Relaxed structures from a DFT study of a 3-layer stack of WSe2 in AbA CaC AbA stacking; sites lettered from the bottom, anions in capitals

They can include metastable forms, forms that only their symmetry keeps from distorting, and reference structures, such as a clean host or a free molecule. Many lattices were held, and may come from another functional.

A free-standing sheet (6 Se and 3 W atoms), relaxed in r2SCAN+rVV10:
9
Lattice="2.8606 -1.6516 0 2.8606 1.6516 0 0 0 31" pbc="T T F"
Se 0 0 7.217
W 1.907 0 8.884
Se 0 0 10.552
Se 3.814 0 13.832
W 0 0 15.5
Se 3.814 0 17.168
Se 0 0 20.448
W 1.907 0 22.116
Se 0 0 23.783

A free-standing sheet (6 Se and 3 W atoms), relaxed in rev-vdW-DF2:
9
Lattice="2.857 -1.6495 0 2.857 1.6495 0 0 0 31" pbc="T T F"
Se 0 0 7.253
W 1.905 0 8.939
Se 0 0 10.627
Se 3.809 0 13.812
W 0 0 15.5
Se 3.809 0 17.188
Se 0 0 20.373
W 1.905 0 22.061
Se 0 0 23.747

A free-standing sheet (6 Se and 3 W atoms), relaxed in LDA:
9
Lattice="2.8167 -1.6262 0 2.8167 1.6262 0 0 0 31" pbc="T T F"
Se 0 0 7.401
W 1.878 0 9.072
Se 0 0 10.744
Se 3.756 0 13.827
W 0 0 15.5
Se 3.756 0 17.173
Se 0 0 20.256
W 1.878 0 21.928
Se 0 0 23.599
